Relaxed point defects in V2Si4O13 (P1)

Each is one defect in a periodic cell, named by the atoms that it adds and removes. Nearby atoms may have rearranged, and its site needn't be the most stable one. Unless it was free, the lattice is the bulk crystal's, which may come from another functional.

One O vacancy (O51Si16V8, net moment 2 μB), relaxed in r2SCAN:
75
Lattice="7.3294 -1.6377 -6.9334 2.6238 -7.1637 6.9164 4.8175 -11.9475 -14.1742" pbc="T T T"
O 9.651 -12.152 -17.626
O 9.79 -14.622 -16.055
Si 7.155 -10.765 -14.746
O 10.635 -10.262 -14.613
Si 9.531 -15.055 -14.512
O 8.006 -14.777 -14.077
O 7.368 -12.226 -14.114
O 8.135 -9.712 -14.009
O 13.123 -18.625 -13.812
Si 9.672 -9.36 -13.676
O 10.469 -14.16 -13.556
Si 11.977 -13.668 -13.288
Si 7.137 -13.628 -13.345
O 5.21 -9.657 -12.075
O 9.97 -9.71 -12.116
O 7.56 -13.442 -11.798
O 11.897 -16.653 -10.991
V 11.089 -17.999 -10.862
O 7.412 -10.806 -10.566
V 5.703 -10.361 -10.539
V 8.047 -12.481 -10.386
O 9.817 -12.394 -10.36
O 4.919 -11.708 -10.273
O 10.106 -17.987 -9.41
O 10.069 -9.081 -9.271
O 5.386 -9.195 -9.242
O 7.492 -13.137 -8.834
O 7.465 -4.215 -8.721
O 8.249 -17.446 -7.67
Si 4.832 -9.159 -7.718
Si 9.722 -9.231 -7.703
O 8.202 -8.759 -7.445
Si 7.199 -13.454 -7.275
O 9.896 -10.786 -7.295
Si 7.187 -4.672 -7.181
O 4.925 -10.645 -7.124
O 7.527 -14.999 -7.002
O 2.615 -6.162 -6.987
O 7.542 -6.232 -7.048
O 5.664 -13.156 -6.892
O 5.735 -8.15 -6.834
O 5.644 -4.426 -6.785
Si 7.339 -16.553 -6.673
O 10.629 -13.218 -6.623
Si 7.278 -7.747 -6.588
O 8.124 -12.509 -6.342
Si 9.645 -11.995 -6.248
O 8.103 -3.768 -6.205
O 7.632 -7.93 -5.011
O 4.823 -11.76 -4.767
O 5.037 -2.729 -4.832
O 9.958 -11.491 -4.741
O 4.599 -6.465 -4.106
V 3.693 -7.718 -3.804
V 8.749 -7.569 -3.697
O 4.746 -9.119 -3.556
V 4.226 -10.813 -3.403
O 9.811 -8.963 -3.416
O 2.85 -1.991 -3.412
V 4.426 -1.937 -3.381
V 9.406 -10.686 -3.274
O 7.836 -10.787 -3.203
O 7.884 -7.192 -2.207
O 4.776 -11.505 -1.884
Si 7.423 -7.533 -0.696
O 5.868 -7.147 -0.515
O 7.631 -9.11 -0.429
Si 4.778 -11.808 -0.297
O 5.06 -4.667 -0.195
O 3.368 -6.671 0.128
Si 4.888 -6.174 0.325
O 5.788 -10.8 0.452
Si 7.329 -10.353 0.561
O 5.261 -6.295 1.896
O 2.334 -4.715 2.833
